Relaxed structures from a DFT study of these cases:
- tetrakis(dimethylamido)hafnium adsorbed on a full inhibitor layer of trimethoxy(propyl)silane (bound by Si(nPr)(OMe)3 + H* → SiC5H13O2* + CH4O; 1.8 per nm²) on TiN(111), with a full layer of O in the places of the next N, and H on one O in three
- the reaction O-H* + Hf(NMe2)4 → O-Hf(NMe2)3* + HNMe2 (Hf(NMe2)4 = tetrakis(dimethylamido)hafnium) at a full inhibitor layer of trimethoxy(propyl)silane (bound by Si(nPr)(OMe)3 + H* → SiC5H13O2* + CH4O; 1.8 per nm²) on TiN(111), with a full layer of O in the places of the next N, and H on one O in three
- the reaction O-[C5H13O2Si]* + Hf(NMe2)4 → O-Hf(NMe2)3* + [C5H13O2Si]NMe2 (Hf(NMe2)4 = tetrakis(dimethylamido)hafnium) at a full inhibitor layer of trimethoxy(propyl)silane (bound by Si(nPr)(OMe)3 + H* → SiC5H13O2* + CH4O; 1.8 per nm²) on TiN(111), with a full layer of O in the places of the next N, and H on one O in three
- tetrakis(dimethylamido)hafnium adsorbed on a full inhibitor layer of trimethoxy(propyl)silane (bound by Si(nPr)(OMe)3 + H* → SiC5H13O2* + CH4O; 1.8 per nm²), less one molecule per cell, on TiN(111), with a full layer of O in the places of the next N, and H on one O in three
- the reaction O-H* + Hf(NMe2)4 → O-Hf(NMe2)3* + HNMe2 (Hf(NMe2)4 = tetrakis(dimethylamido)hafnium) at a full inhibitor layer of trimethoxy(propyl)silane (bound by Si(nPr)(OMe)3 + H* → SiC5H13O2* + CH4O; 1.8 per nm²), less one molecule per cell, on TiN(111), with a full layer of O in the places of the next N, and H on one O in three

They can include metastable forms and reference structures, such as a clean host or a free molecule. Learned potentials proposed many of the starting structures, and made any amorphous part.

A slab (C23H67HfN67O48Si3Ti84), relaxed in r2SCAN+rVV10 with the first 84 atoms held:
293
Lattice="13.6884 0 0 -6.8442 11.8545 0 0 0 30" pbc="T T F"
O 4.563 0 6
O 1.629 0.565 6
O 12.385 1.129 6
O 9.452 1.694 6
O 6.518 2.258 6
O 3.585 2.823 6
O 0.652 3.387 6
O -2.281 3.952 6
O 8.474 4.516 6
O 5.541 5.081 6
O 2.607 5.645 6
O -0.326 6.21 6
O -3.259 6.774 6
O 7.496 7.339 6
O 4.563 7.903 6
O 1.63 8.467 6
O -1.304 9.032 6
O -4.237 9.597 6
O 6.518 10.161 6
O 3.585 10.726 6
O 0.652 11.29 6
Ti 9.126 0 6.95
Ti 6.192 0.565 6.95
Ti 3.259 1.129 6.95
Ti 0.326 1.694 6.95
Ti 11.081 2.258 6.95
Ti 8.148 2.823 6.95
Ti 5.215 3.387 6.95
Ti 2.281 3.952 6.95
Ti -0.652 4.516 6.95
Ti 10.103 5.081 6.95
Ti 7.17 5.645 6.95
Ti 4.237 6.21 6.95
Ti 1.304 6.774 6.95
Ti -1.63 7.339 6.95
Ti -4.563 7.903 6.95
Ti 6.192 8.467 6.95
Ti 3.259 9.032 6.95
Ti 0.326 9.597 6.95
Ti -2.607 10.161 6.95
Ti -5.541 10.726 6.95
Ti 5.215 11.29 6.95
N 0 0 8.169
N 10.755 0.565 8.169
N 7.822 1.129 8.169
N 4.889 1.694 8.169
N 1.956 2.258 8.169
N -0.978 2.823 8.169
N 9.777 3.387 8.169
N 6.844 3.952 8.169
N 3.911 4.516 8.169
N 0.978 5.081 8.169
N -1.956 5.645 8.169
N 8.8 6.21 8.169
N 5.866 6.774 8.169
N 2.933 7.339 8.169
N 0 7.903 8.169
N -2.933 8.467 8.169
N 7.822 9.032 8.169
N 4.889 9.597 8.169
N 1.956 10.161 8.169
N -0.978 10.726 8.169
N -3.911 11.29 8.169
Ti 4.563 0 9.389
Ti 1.629 0.565 9.389
Ti 12.385 1.129 9.389
Ti 9.452 1.694 9.389
Ti 6.518 2.258 9.389
Ti 3.585 2.823 9.389
Ti 0.652 3.387 9.389
Ti -2.281 3.952 9.389
Ti 8.474 4.516 9.389
Ti 5.541 5.081 9.389
Ti 2.607 5.645 9.389
Ti -0.326 6.21 9.389
Ti -3.259 6.774 9.389
Ti 7.496 7.339 9.389
Ti 4.563 7.903 9.389
Ti 1.63 8.467 9.389
Ti -1.304 9.032 9.389
Ti -4.237 9.597 9.389
Ti 6.518 10.161 9.389
Ti 3.585 10.726 9.389
Ti 0.652 11.29 9.389
N 6.2 0.566 10.609
N 3.265 1.124 10.615
N 0.321 1.697 10.614
N 11.083 2.254 10.614
N 8.149 2.823 10.616
N 5.215 3.393 10.612
N 2.284 3.946 10.613
N -0.648 4.518 10.609
N 10.108 5.078 10.616
N 7.173 5.65 10.612
N 4.241 6.208 10.615
N 1.309 6.778 10.618
N -1.627 7.338 10.613
N 9.123 7.896 10.612
N 6.194 8.47 10.612
N 3.269 9.03 10.615
N 0.328 9.596 10.607
N -2.606 10.158 10.606
N -5.54 10.728 10.618
N 5.215 11.289 10.614
N 2.283 11.848 10.61
Ti 0.002 0 11.836
Ti 10.745 0.572 11.841
Ti 7.844 1.122 11.833
Ti 4.906 1.692 11.828
Ti 1.956 2.239 11.824
Ti -0.987 2.837 11.843
Ti 9.78 3.387 11.833
Ti 6.857 3.956 11.836
Ti 0.993 5.082 11.825
Ti -1.946 5.64 11.848
Ti 5.876 6.786 11.848
Ti 2.942 7.339 11.834
Ti 0.006 7.906 11.832
Ti -2.939 8.47 11.839
Ti 7.835 9.025 11.823
Ti 1.957 10.141 11.835
Ti -0.972 10.731 11.831
Ti -3.905 11.279 11.849
Ti 3.905 4.521 11.859
Ti 8.805 6.199 11.858
Ti 4.905 9.591 11.862
N 4.552 0.003 13.059
N 1.63 0.574 13.067
N 12.399 1.114 13.068
N 9.458 1.698 13.072
N 6.514 2.256 13.057
N 3.589 2.828 13.062
N 0.658 3.385 13.069
N -2.272 3.942 13.066
N 8.478 4.528 13.071
N 5.538 5.068 13.059
N 2.615 5.64 13.065
N -0.329 6.201 13.063
N -3.261 6.766 13.053
N 7.493 7.345 13.079
N 4.551 7.895 13.078
N 1.638 8.462 13.069
N -1.286 9.012 13.056
N -4.235 9.609 13.055
N 6.514 10.153 13.07
N 3.605 10.722 13.059
N 0.658 11.308 13.056
Ti 11.123 2.213 14.241
Ti 8.117 2.852 14.182
Ti 10.165 5.069 14.215
Ti 1.3 6.722 14.182
Ti -4.524 7.939 14.188
Ti 0.345 9.662 14.232
Ti -2.551 10.118 14.221
Ti -5.579 10.755 14.191
Ti 2.327 11.806 14.239
Ti 6.122 0.536 14.258
Ti 3.278 1.205 14.257
Ti 0.332 1.691 14.32
Ti 5.211 3.396 14.324
Ti 2.266 3.955 14.298
Ti -0.648 4.512 14.306
Ti 7.1 5.62 14.255
Ti 4.277 6.182 14.259
Ti -1.71 7.32 14.274
Ti 6.136 8.436 14.267
Ti 3.268 9.082 14.265
Ti 5.212 11.291 14.337
O -0.972 10.725 15.235
O 10.757 0.558 15.272
O 7.825 1.119 15.345
O 4.908 1.7 15.262
O 1.957 2.251 15.27
O -0.967 2.822 15.255
O 6.854 3.936 15.258
O 3.911 4.502 15.252
O 0.981 5.084 15.27
O -1.941 5.645 15.283
O 8.809 6.207 15.328
O 5.882 6.771 15.292
O -0.014 7.917 15.331
O -2.938 8.477 15.265
O 4.904 9.599 15.268
O 1.946 10.146 15.259
O -3.887 11.284 15.341
O -6.833 11.852 15.279
O 9.759 3.371 15.506
O 2.893 7.329 15.521
O 7.856 9.04 15.504
H 8.042 1.274 16.295
H 8.822 6.378 16.294
H 0.258 7.823 16.279
H -3.978 11.038 16.289
Si 9.697 3.396 17.165
Si 2.778 7.317 17.194
Si 8.031 9.018 17.157
H -1.711 4.146 17.265
H 2.378 4.333 17.302
H 4.591 5.744 17.312
H 3.48 10.651 17.279
H 12.154 1.584 17.426
H 1.078 0.236 17.478
H 6.995 5.572 17.519
H -2.84 7.157 17.466
O 1.153 7.328 17.542
O 8.852 7.655 17.541
H -1.743 9.653 17.541
H -0.034 10.06 17.493
O 8.911 1.987 17.554
H 4.564 3.223 17.566
H 0.329 5.418 17.581
H 5.749 8.317 17.626
O -4.714 10.296 17.631
H 4.525 0.193 17.731
H 6.223 0.607 17.674
O 8.832 4.654 17.733
H 6.91 3.828 17.772
O 3.402 8.662 17.823
H 0.457 2.915 17.915
C 11.368 3.541 17.945
H 1.919 10.116 17.938
C 3.72 5.911 17.956
C 3.002 10.007 18.019
H 5.957 10.002 17.965
C 7.446 4.735 18.055
C 6.445 9.026 18.078
C 2.99 4.579 18.173
C 0.337 6.334 18.169
H -0.678 6.731 18.224
C -3.577 7.5 18.196
C -0.87 9.855 18.176
C -5.251 11.488 18.229
C 12.121 2.25 18.292
C 5.417 0.311 18.365
C 3.937 3.421 18.439
H 2.431 0.197 18.641
H -3.246 8.445 18.627
H 3.378 2.508 18.654
H -0.633 8.94 18.729
C -0.15 2.565 18.755
C 8.588 1.684 18.911
H 11.243 4.146 18.852
H 4.118 6.28 18.91
H 8.587 0.598 19.032
H 2.301 4.674 19.016
H -3.694 6.749 18.979
H 3.318 10.306 19.022
H -5.945 11.237 19.034
H 5.236 1.137 19.056
H 11.583 1.709 19.079
H 7.348 4.907 19.131
N -1.111 10.957 19.087
H 0.344 1.693 19.188
H 7.597 2.068 19.154
H 0.693 6.131 19.18
H 4.589 3.629 19.295
H -0.154 3.349 19.518
H 9.319 2.119 19.599
H 6.936 7.622 19.635
C 6.676 8.683 19.56
H 7.546 9.222 19.951
H 4.582 8.474 20.08
H 2.042 8.501 20.226
C 5.473 8.989 20.443
H 5.258 10.061 20.437
H 0.351 8.069 20.517
H -3.801 10.221 20.523
H -4.05 8.5 20.844
C 1.246 8.494 20.986
Hf -0.853 10.639 21.086
H 7.591 1.136 21.334
H 6.398 2.445 21.328
C -3.681 9.439 21.28
H 5.651 8.69 21.479
N 0.967 9.813 21.519
H 2.978 10.48 21.569
N -2.298 9.333 21.692
H 1.551 7.795 21.782
C 6.733 1.551 21.878
N 5.685 0.562 22.005
H -2.347 7.252 22.084
H -4.344 9.681 22.127
H 4.093 1.934 22.23
C 2.104 10.353 22.228
C -2.091 8.204 22.575
C 4.54 1.061 22.73
H 1.864 11.326 22.663
H 3.774 0.287 22.808
H 7.106 1.885 22.859
H -1.047 8.15 22.892
H 2.419 9.693 23.05
H -2.713 8.277 23.48
H 4.81 1.374 23.75

A slab (C23H67HfN67O48Si3Ti84), relaxed in r2SCAN+rVV10 with the first 84 atoms held:
293
Lattice="13.6884 0 0 -6.8442 11.8545 0 0 0 30" pbc="T T F"
O 4.563 0 6
O 1.629 0.565 6
O 12.385 1.129 6
O 9.452 1.694 6
O 6.518 2.258 6
O 3.585 2.823 6
O 0.652 3.387 6
O -2.281 3.952 6
O 8.474 4.516 6
O 5.541 5.081 6
O 2.607 5.645 6
O -0.326 6.21 6
O -3.259 6.774 6
O 7.496 7.339 6
O 4.563 7.903 6
O 1.63 8.467 6
O -1.304 9.032 6
O -4.237 9.597 6
O 6.518 10.161 6
O 3.585 10.726 6
O 0.652 11.29 6
Ti 9.126 0 6.95
Ti 6.192 0.565 6.95
Ti 3.259 1.129 6.95
Ti 0.326 1.694 6.95
Ti 11.081 2.258 6.95
Ti 8.148 2.823 6.95
Ti 5.215 3.387 6.95
Ti 2.281 3.952 6.95
Ti -0.652 4.516 6.95
Ti 10.103 5.081 6.95
Ti 7.17 5.645 6.95
Ti 4.237 6.21 6.95
Ti 1.304 6.774 6.95
Ti -1.63 7.339 6.95
Ti -4.563 7.903 6.95
Ti 6.192 8.467 6.95
Ti 3.259 9.032 6.95
Ti 0.326 9.597 6.95
Ti -2.607 10.161 6.95
Ti -5.541 10.726 6.95
Ti 5.215 11.29 6.95
N 0 0 8.169
N 10.755 0.565 8.169
N 7.822 1.129 8.169
N 4.889 1.694 8.169
N 1.956 2.258 8.169
N -0.978 2.823 8.169
N 9.777 3.387 8.169
N 6.844 3.952 8.169
N 3.911 4.516 8.169
N 0.978 5.081 8.169
N -1.956 5.645 8.169
N 8.8 6.21 8.169
N 5.866 6.774 8.169
N 2.933 7.339 8.169
N 0 7.903 8.169
N -2.933 8.467 8.169
N 7.822 9.032 8.169
N 4.889 9.597 8.169
N 1.956 10.161 8.169
N -0.978 10.726 8.169
N -3.911 11.29 8.169
Ti 4.563 0 9.389
Ti 1.629 0.565 9.389
Ti 12.385 1.129 9.389
Ti 9.452 1.694 9.389
Ti 6.518 2.258 9.389
Ti 3.585 2.823 9.389
Ti 0.652 3.387 9.389
Ti -2.281 3.952 9.389
Ti 8.474 4.516 9.389
Ti 5.541 5.081 9.389
Ti 2.607 5.645 9.389
Ti -0.326 6.21 9.389
Ti -3.259 6.774 9.389
Ti 7.496 7.339 9.389
Ti 4.563 7.903 9.389
Ti 1.63 8.467 9.389
Ti -1.304 9.032 9.389
Ti -4.237 9.597 9.389
Ti 6.518 10.161 9.389
Ti 3.585 10.726 9.389
Ti 0.652 11.29 9.389
N 6.199 0.566 10.609
N 3.266 1.124 10.616
N 0.321 1.697 10.614
N 11.083 2.255 10.615
N 8.148 2.823 10.616
N 5.216 3.392 10.613
N 2.284 3.946 10.614
N -0.648 4.519 10.61
N 10.108 5.079 10.617
N 7.174 5.649 10.613
N 4.241 6.208 10.615
N 1.309 6.777 10.618
N -1.628 7.337 10.614
N 9.124 7.895 10.613
N 6.194 8.469 10.612
N 3.269 9.03 10.615
N 0.327 9.596 10.608
N -2.606 10.157 10.608
N -5.54 10.728 10.618
N 5.215 11.289 10.614
N 2.283 11.848 10.61
Ti 0.002 0 11.835
Ti 10.745 0.572 11.84
Ti 7.843 1.123 11.834
Ti 4.905 1.691 11.829
Ti 1.956 2.24 11.825
Ti -0.987 2.837 11.844
Ti 9.779 3.387 11.835
Ti 6.858 3.956 11.838
Ti 0.993 5.082 11.826
Ti 5.876 6.785 11.849
Ti 2.942 7.339 11.834
Ti 0.006 7.905 11.833
Ti -2.939 8.47 11.841
Ti 7.835 9.025 11.824
Ti 1.956 10.142 11.834
Ti -0.972 10.731 11.832
Ti 3.905 4.522 11.861
Ti -1.947 5.64 11.85
Ti 8.804 6.199 11.86
Ti 4.905 9.592 11.861
Ti -3.905 11.278 11.85
N 4.551 0.002 13.061
N 1.63 0.574 13.067
N 12.399 1.114 13.067
N 9.458 1.699 13.073
N 6.514 2.256 13.059
N 3.59 2.829 13.063
N 0.658 3.386 13.07
N -2.272 3.942 13.068
N 8.479 4.528 13.074
N 5.538 5.068 13.061
N 2.615 5.64 13.066
N -0.33 6.2 13.064
N -3.263 6.765 13.057
N 7.493 7.345 13.08
N 4.551 7.894 13.077
N 1.637 8.461 13.067
N -1.286 9.011 13.057
N -4.234 9.608 13.057
N 6.514 10.152 13.069
N 3.605 10.723 13.056
N 0.658 11.309 13.056
Ti 11.122 2.213 14.242
Ti 8.118 2.852 14.186
Ti 10.164 5.066 14.222
Ti 1.3 6.722 14.182
Ti -4.524 7.938 14.191
Ti 0.343 9.662 14.232
Ti -2.55 10.116 14.224
Ti -5.579 10.755 14.189
Ti 2.327 11.807 14.236
Ti 6.123 0.535 14.258
Ti 3.278 1.206 14.257
Ti 0.333 1.692 14.317
Ti 5.212 3.396 14.327
Ti 2.267 3.956 14.299
Ti -0.646 4.512 14.31
Ti 7.1 5.621 14.258
Ti 4.277 6.182 14.26
Ti -1.711 7.318 14.277
Ti 6.135 8.436 14.265
Ti 3.267 9.082 14.259
Ti 5.212 11.291 14.333
O -0.971 10.723 15.24
O 10.758 0.556 15.271
O 7.827 1.119 15.346
O 4.907 1.7 15.263
O 1.957 2.251 15.271
O -0.967 2.822 15.255
O 6.853 3.937 15.261
O 3.911 4.504 15.254
O 0.981 5.085 15.273
O -1.94 5.645 15.285
O 8.809 6.207 15.335
O 5.882 6.773 15.293
O -0.014 7.917 15.328
O -2.939 8.476 15.269
O 4.902 9.599 15.265
O 1.945 10.145 15.254
O -3.886 11.283 15.34
O -6.834 11.851 15.276
O 9.761 3.363 15.514
O 2.893 7.339 15.519
O 7.849 9.042 15.503
H 8.054 1.275 16.294
H 8.825 6.386 16.299
H 0.266 7.829 16.276
H -3.975 11.035 16.288
Si 9.705 3.37 17.177
Si 2.781 7.349 17.191
Si 8.014 9.035 17.156
H 3.551 10.643 17.15
H -1.73 4.178 17.28
H 2.384 4.364 17.318
H 4.592 5.783 17.318
H 1.059 0.237 17.399
H 12.202 1.596 17.407
H 6.305 0.51 17.507
H 6.972 5.479 17.48
O 1.155 7.369 17.536
O 8.828 7.668 17.547
H -0.103 9.945 17.55
O 8.919 1.959 17.554
H 4.57 3.269 17.565
H -2.819 7.41 17.594
H 5.725 8.365 17.632
H -1.836 9.671 17.646
O -4.723 10.308 17.631
H 4.58 0.282 17.691
O 8.834 4.624 17.747
H 0.377 5.443 17.669
H 0.483 2.986 17.793
O 3.406 8.694 17.817
H 6.936 3.753 17.854
C 3.069 10.064 17.938
H 1.989 10.214 17.877
C 11.378 3.535 17.951
C 3.721 5.949 17.963
H 5.955 10.049 17.962
C 7.448 4.693 18.069
C 6.43 9.068 18.078
C 2.997 4.614 18.186
C 0.342 6.395 18.196
H -0.684 6.766 18.188
C -5.268 11.525 18.176
C 5.518 0.359 18.26
C 12.186 2.269 18.268
C -3.651 7.527 18.292
C -0.94 9.852 18.255
C 3.956 3.465 18.447
H 2.411 0.252 18.567
H 3.41 2.547 18.678
C -0.075 2.632 18.664
H 8.183 0.587 18.888
H 5.465 1.261 18.876
C 8.68 1.557 18.906
H 11.238 4.116 18.872
H 4.121 6.321 18.915
H -3.743 6.634 18.91
H -3.474 8.404 18.915
H -0.762 8.976 18.886
H 3.429 10.408 18.91
H 2.311 4.708 19.032
H -5.959 11.304 18.991
H 11.708 1.72 19.086
H 0.463 1.783 19.088
H 7.351 4.934 19.132
N -1.083 11.042 19.073
H 0.665 6.269 19.232
H 4.62 3.687 19.29
H 8.029 2.269 19.419
H -0.072 3.428 19.416
H 9.622 1.468 19.452
H 6.911 7.665 19.639
C 6.66 8.728 19.561
H 7.535 9.262 19.952
H 4.564 8.535 20.078
H -3.816 10.238 20.247
H 1.643 8.578 20.271
C 5.459 9.041 20.445
H 5.251 10.115 20.447
H 1.679 10.331 20.446
C 1.514 9.396 20.999
H 6.536 2.894 21.109
Hf -0.87 11.031 21.094
H 5.071 1.919 21.285
C -3.97 10.472 21.302
H -4.732 11.267 21.363
H 5.634 8.735 21.479
N 0.2 9.391 21.611
C 6.058 2.112 21.722
H -0.015 7.291 21.69
H 2.322 9.316 21.742
N 6.847 0.899 21.777
H -4.397 9.582 21.792
H 8.721 1.88 21.88
N -2.726 10.874 21.915
C -0.072 8.178 22.34
H 8.709 0.195 22.433
C 8.126 1.118 22.41
H 5.893 2.541 22.723
H -1.072 8.215 22.773
H 0.649 8.023 23.157
C -2.91 11.243 23.306
H 3.222 0.22 23.417
H 8.016 1.47 23.447
H -1.962 11.56 23.753
H -3.293 10.403 23.904

A slab (C15H43N63O48Si3Ti84), relaxed in r2SCAN+rVV10 with the first 84 atoms held:
256
Lattice="13.6884 0 0 -6.8442 11.8545 0 0 0 30" pbc="T T F"
O 4.563 0 6
O 1.629 0.565 6
O 12.385 1.129 6
O 9.452 1.694 6
O 6.518 2.258 6
O 3.585 2.823 6
O 0.652 3.387 6
O -2.281 3.952 6
O 8.474 4.516 6
O 5.541 5.081 6
O 2.607 5.645 6
O -0.326 6.21 6
O -3.259 6.774 6
O 7.496 7.339 6
O 4.563 7.903 6
O 1.63 8.467 6
O -1.304 9.032 6
O -4.237 9.597 6
O 6.518 10.161 6
O 3.585 10.726 6
O 0.652 11.29 6
Ti 9.126 0 6.95
Ti 6.192 0.565 6.95
Ti 3.259 1.129 6.95
Ti 0.326 1.694 6.95
Ti 11.081 2.258 6.95
Ti 8.148 2.823 6.95
Ti 5.215 3.387 6.95
Ti 2.281 3.952 6.95
Ti -0.652 4.516 6.95
Ti 10.103 5.081 6.95
Ti 7.17 5.645 6.95
Ti 4.237 6.21 6.95
Ti 1.304 6.774 6.95
Ti -1.63 7.339 6.95
Ti -4.563 7.903 6.95
Ti 6.192 8.467 6.95
Ti 3.259 9.032 6.95
Ti 0.326 9.597 6.95
Ti -2.607 10.161 6.95
Ti -5.541 10.726 6.95
Ti 5.215 11.29 6.95
N 0 0 8.169
N 10.755 0.565 8.169
N 7.822 1.129 8.169
N 4.889 1.694 8.169
N 1.956 2.258 8.169
N -0.978 2.823 8.169
N 9.777 3.387 8.169
N 6.844 3.952 8.169
N 3.911 4.516 8.169
N 0.978 5.081 8.169
N -1.956 5.645 8.169
N 8.8 6.21 8.169
N 5.866 6.774 8.169
N 2.933 7.339 8.169
N 0 7.903 8.169
N -2.933 8.467 8.169
N 7.822 9.032 8.169
N 4.889 9.597 8.169
N 1.956 10.161 8.169
N -0.978 10.726 8.169
N -3.911 11.29 8.169
Ti 4.563 0 9.389
Ti 1.629 0.565 9.389
Ti 12.385 1.129 9.389
Ti 9.452 1.694 9.389
Ti 6.518 2.258 9.389
Ti 3.585 2.823 9.389
Ti 0.652 3.387 9.389
Ti -2.281 3.952 9.389
Ti 8.474 4.516 9.389
Ti 5.541 5.081 9.389
Ti 2.607 5.645 9.389
Ti -0.326 6.21 9.389
Ti -3.259 6.774 9.389
Ti 7.496 7.339 9.389
Ti 4.563 7.903 9.389
Ti 1.63 8.467 9.389
Ti -1.304 9.032 9.389
Ti -4.237 9.597 9.389
Ti 6.518 10.161 9.389
Ti 3.585 10.726 9.389
Ti 0.652 11.29 9.389
N 6.2 0.565 10.61
N 3.266 1.124 10.615
N 0.321 1.697 10.614
N 11.083 2.254 10.613
N 8.148 2.822 10.616
N 5.215 3.391 10.612
N 2.284 3.945 10.612
N -0.648 4.518 10.609
N 10.108 5.078 10.616
N 7.173 5.649 10.611
N 4.241 6.208 10.614
N 1.309 6.778 10.618
N -1.627 7.338 10.613
N 9.124 7.896 10.612
N 6.194 8.469 10.611
N 3.269 9.03 10.615
N 0.327 9.596 10.608
N -2.605 10.158 10.607
N -5.54 10.728 10.618
N 5.215 11.29 10.614
N 2.283 11.848 10.61
Ti 0.001 0.001 11.834
Ti 10.745 0.573 11.841
Ti 7.843 1.122 11.836
Ti 4.907 1.69 11.83
Ti 1.956 2.239 11.823
Ti -0.988 2.837 11.843
Ti 9.779 3.386 11.833
Ti 6.856 3.956 11.836
Ti 0.993 5.082 11.824
Ti -1.946 5.64 11.848
Ti 5.876 6.786 11.848
Ti 2.942 7.338 11.833
Ti 0.006 7.906 11.833
Ti -2.939 8.47 11.84
Ti 7.835 9.025 11.821
Ti 1.956 10.141 11.837
Ti -0.971 10.731 11.835
Ti -3.903 11.279 11.85
Ti 3.904 4.52 11.859
Ti 8.804 6.199 11.857
Ti 4.905 9.592 11.861
N 4.553 0.002 13.064
N 1.63 0.575 13.065
N 12.398 1.114 13.068
N 9.457 1.698 13.074
N 6.513 2.255 13.06
N 3.59 2.828 13.062
N 0.658 3.385 13.068
N -2.272 3.942 13.065
N 8.477 4.527 13.069
N 5.537 5.067 13.058
N 2.614 5.639 13.064
N -0.33 6.2 13.061
N -3.262 6.767 13.052
N 7.493 7.346 13.078
N 4.551 7.895 13.077
N 1.638 8.462 13.07
N -1.285 9.012 13.059
N -4.234 9.609 13.056
N 6.514 10.153 13.068
N 3.605 10.723 13.059
N 0.658 11.308 13.061
Ti 11.123 2.213 14.241
Ti 8.116 2.853 14.183
Ti 10.165 5.069 14.211
Ti 1.299 6.72 14.18
Ti -4.524 7.94 14.189
Ti 0.344 9.663 14.24
Ti -2.548 10.118 14.228
Ti -5.579 10.757 14.186
Ti 2.327 11.808 14.24
Ti 6.123 0.531 14.266
Ti 3.278 1.206 14.257
Ti 0.332 1.692 14.317
Ti 5.213 3.395 14.325
Ti 2.266 3.956 14.298
Ti -0.647 4.512 14.307
Ti 7.099 5.62 14.251
Ti 4.277 6.181 14.257
Ti -1.71 7.319 14.272
Ti 6.136 8.436 14.264
Ti 3.27 9.082 14.265
Ti 5.209 11.291 14.337
O 10.758 0.56 15.274
O 4.907 1.699 15.264
O 1.957 2.251 15.269
O -0.968 2.822 15.256
O 6.854 3.938 15.261
O 3.911 4.503 15.251
O 0.98 5.083 15.272
O -1.943 5.645 15.282
O 8.809 6.209 15.328
O 5.882 6.771 15.29
O -0.014 7.912 15.327
O -2.94 8.476 15.262
O 4.905 9.599 15.266
O 1.951 10.145 15.256
O -0.969 10.717 15.256
O -3.888 11.287 15.337
O -6.834 11.851 15.275
O 7.827 1.122 15.351
O 9.758 3.377 15.505
O 2.892 7.324 15.517
O 7.854 9.044 15.497
H 8.036 1.283 16.299
H 8.826 6.331 16.298
H 0.253 7.803 16.276
H -3.994 11.054 16.287
Si 9.696 3.426 17.162
H -1.7 4.148 17.249
Si 2.772 7.313 17.188
Si 8.032 9.033 17.151
H 2.41 4.309 17.312
H 4.599 5.768 17.305
H 3.324 10.699 17.411
H 0.842 0.154 17.464
H 12.121 1.592 17.465
H 4.641 3.277 17.525
H 6.987 5.58 17.498
H -2.89 6.946 17.45
O 1.147 7.329 17.531
O 8.887 2.038 17.572
O 8.891 7.704 17.555
H 5.758 8.29 17.619
O -4.751 10.342 17.613
O 8.845 4.703 17.713
H 0.314 5.432 17.702
H 6.941 3.848 17.827
O 3.372 8.679 17.804
H 0.444 2.899 17.949
C 11.367 3.571 17.941
H 1.757 9.996 17.854
H 5.938 9.981 17.928
C 3.727 5.917 17.953
C 7.464 4.775 18.06
C -3.486 7.587 18.103
C 6.441 9.015 18.063
C 2.831 9.964 18.052
C 3.031 4.564 18.173
C 0.353 6.377 18.243
H -3.004 8.563 18.177
C -5.329 11.531 18.179
C 12.093 2.274 18.319
H -0.654 6.788 18.322
H 2.334 0.357 18.413
C 4.025 3.437 18.412
H 3.508 2.498 18.626
C -0.176 2.57 18.789
H 11.248 4.198 18.833
C 8.562 1.738 18.928
H 4.124 6.292 18.905
H 7.477 1.68 19.034
H 2.356 4.637 19.031
H 11.537 1.76 19.112
H 7.385 4.99 19.129
H -3.565 7.126 19.09
H 3.015 10.211 19.101
H -5.869 11.29 19.096
H 9.005 0.777 19.195
H 0.298 1.696 19.239
H 0.752 6.221 19.247
H 4.68 3.663 19.259
H -0.174 3.366 19.541
H 8.939 2.505 19.611
C 6.661 8.706 19.554
H 6.91 7.645 19.657
H 7.535 9.246 19.939
H 4.568 8.507 20.068
C 5.452 9.045 20.416
H 5.228 10.114 20.358
H 5.623 8.795 21.465
